Relaxed structures from a DFT study of atomic F adsorbed on N-terminated ε-TaN(10-11)

They can include metastable forms and reference structures, such as a clean host or a free molecule. Learned potentials proposed many of the starting structures, and made any amorphous part.

A slab (FN48Ta48), relaxed in rev-vdW-DF2 with the first 56 atoms held:
97
Lattice="10.7408 0 0 0 10.4199 0 0 0 22.5" pbc="T T F"
N 3.712 1.023 6
N 9.083 3.628 6
N 3.712 6.233 6
N 9.083 8.838 6
Ta 5.541 0 6.553
Ta 0.17 2.605 6.553
Ta 5.541 5.21 6.553
Ta 0.17 7.815 6.553
Ta 2.224 0 6.961
N 7.594 0.559 6.961
Ta 7.594 2.605 6.961
N 2.224 3.164 6.961
Ta 2.224 5.21 6.961
N 7.594 5.769 6.961
Ta 7.594 7.815 6.961
N 2.224 8.374 6.961
Ta 9.648 0 7.369
Ta 4.277 2.605 7.369
Ta 9.648 5.21 7.369
Ta 4.277 7.815 7.369
N 0.735 1.023 7.922
N 6.106 3.628 7.922
N 0.735 6.233 7.922
N 6.106 8.838 7.922
N 5.292 1.023 8.447
N 10.662 3.628 8.447
N 5.292 6.233 8.447
N 10.662 8.838 8.447
Ta 7.12 0 9
Ta 1.75 2.605 9
Ta 7.12 5.21 9
Ta 1.75 7.815 9
Ta 3.803 0 9.408
N 9.174 0.559 9.408
Ta 9.174 2.605 9.408
N 3.803 3.164 9.408
Ta 3.803 5.21 9.408
N 9.174 5.769 9.408
Ta 9.174 7.815 9.408
N 3.803 8.374 9.408
Ta 0.486 0 9.816
Ta 5.857 2.605 9.816
Ta 0.486 5.21 9.816
Ta 5.857 7.815 9.816
N 2.315 1.023 10.369
N 7.685 3.628 10.369
N 2.315 6.233 10.369
N 7.685 8.838 10.369
N 6.872 1.023 10.894
N 1.501 3.628 10.894
N 6.872 6.233 10.894
N 1.501 8.838 10.894
Ta 8.7 0 11.447
Ta 3.33 2.605 11.447
Ta 8.7 5.21 11.447
Ta 3.33 7.815 11.447
Ta 0.015 2.595 11.844
Ta 5.389 5.194 11.85
N 5.375 8.372 11.847
N 0.02 0.555 11.863
N 5.383 3.155 11.854
N 0.008 5.758 11.854
Ta 0.026 7.799 11.855
Ta 5.383 10.415 11.851
Ta 2.085 0.002 12.275
Ta 7.436 2.601 12.264
Ta 2.065 5.204 12.264
Ta 7.435 7.812 12.265
N 3.895 1.032 12.799
N 9.271 3.627 12.792
N 3.903 6.23 12.792
N 9.274 8.835 12.796
N 8.415 0.998 13.332
N 3.041 3.604 13.328
N 8.411 6.209 13.339
N 3.056 8.811 13.406
Ta 10.359 0.031 13.934
Ta 4.976 2.607 13.927
Ta 10.347 5.225 13.933
Ta 4.999 7.814 13.915
N 1.602 0.636 14.259
Ta 1.485 2.621 14.257
N 7.003 3.188 14.313
Ta 6.862 5.197 14.266
N 1.635 5.779 14.321
Ta 1.467 7.786 14.26
N 7.004 8.4 14.323
Ta 6.855 10.411 14.251
Ta 9.095 2.634 14.594
Ta 3.734 5.231 14.59
Ta 9.103 7.843 14.592
Ta 3.703 0.012 14.743
N 5.392 0.977 15.145
N -0.001 8.796 15.147
N 10.729 3.589 15.16
N 5.375 6.189 15.151
F 3.079 9.946 16.471

A slab (FN48Ta48), relaxed in rev-vdW-DF2 with the first 56 atoms held:
97
Lattice="10.7408 0 0 0 10.4199 0 0 0 22.5" pbc="T T F"
N 3.712 1.023 6
N 9.083 3.628 6
N 3.712 6.233 6
N 9.083 8.838 6
Ta 5.541 0 6.553
Ta 0.17 2.605 6.553
Ta 5.541 5.21 6.553
Ta 0.17 7.815 6.553
Ta 2.224 0 6.961
N 7.594 0.559 6.961
Ta 7.594 2.605 6.961
N 2.224 3.164 6.961
Ta 2.224 5.21 6.961
N 7.594 5.769 6.961
Ta 7.594 7.815 6.961
N 2.224 8.374 6.961
Ta 9.648 0 7.369
Ta 4.277 2.605 7.369
Ta 9.648 5.21 7.369
Ta 4.277 7.815 7.369
N 0.735 1.023 7.922
N 6.106 3.628 7.922
N 0.735 6.233 7.922
N 6.106 8.838 7.922
N 5.292 1.023 8.447
N 10.662 3.628 8.447
N 5.292 6.233 8.447
N 10.662 8.838 8.447
Ta 7.12 0 9
Ta 1.75 2.605 9
Ta 7.12 5.21 9
Ta 1.75 7.815 9
Ta 3.803 0 9.408
N 9.174 0.559 9.408
Ta 9.174 2.605 9.408
N 3.803 3.164 9.408
Ta 3.803 5.21 9.408
N 9.174 5.769 9.408
Ta 9.174 7.815 9.408
N 3.803 8.374 9.408
Ta 0.486 0 9.816
Ta 5.857 2.605 9.816
Ta 0.486 5.21 9.816
Ta 5.857 7.815 9.816
N 2.315 1.023 10.369
N 7.685 3.628 10.369
N 2.315 6.233 10.369
N 7.685 8.838 10.369
N 6.872 1.023 10.894
N 1.501 3.628 10.894
N 6.872 6.233 10.894
N 1.501 8.838 10.894
Ta 8.7 0 11.447
Ta 3.33 2.605 11.447
Ta 8.7 5.21 11.447
Ta 3.33 7.815 11.447
Ta 5.392 5.194 11.85
Ta 0.021 7.8 11.849
N 0 0.55 11.86
Ta 0.022 2.589 11.857
N 5.385 3.155 11.86
N 0.011 5.759 11.853
N 5.378 8.363 11.855
Ta 5.387 10.405 11.854
Ta 7.438 2.602 12.272
Ta 2.067 5.215 12.263
Ta 7.436 7.811 12.264
Ta 2.052 10.416 12.273
N 3.895 1.024 12.8
N 9.267 3.626 12.796
N 3.908 6.23 12.792
N 9.283 8.837 12.8
N 3.051 3.619 13.319
N 8.415 6.214 13.317
N 3.041 8.817 13.342
N 8.408 0.983 13.412
Ta 4.975 2.631 13.932
Ta 10.339 5.213 13.928
Ta 4.974 7.828 13.936
Ta 10.34 10.389 13.928
Ta 1.529 2.618 14.25
Ta 6.813 10.392 14.246
N 1.609 0.597 14.329
N 6.998 3.205 14.317
Ta 6.88 5.219 14.272
N 1.638 5.792 14.317
Ta 1.5 7.793 14.269
N 7.002 8.391 14.319
Ta 3.716 0.043 14.599
Ta 9.055 2.681 14.623
Ta 3.732 5.244 14.597
Ta 9.103 7.805 14.595
N 0.038 3.579 15.125
N 5.359 0.984 15.161
N 5.376 6.186 15.158
N 0 8.753 15.161
F 9.717 1.067 15.745
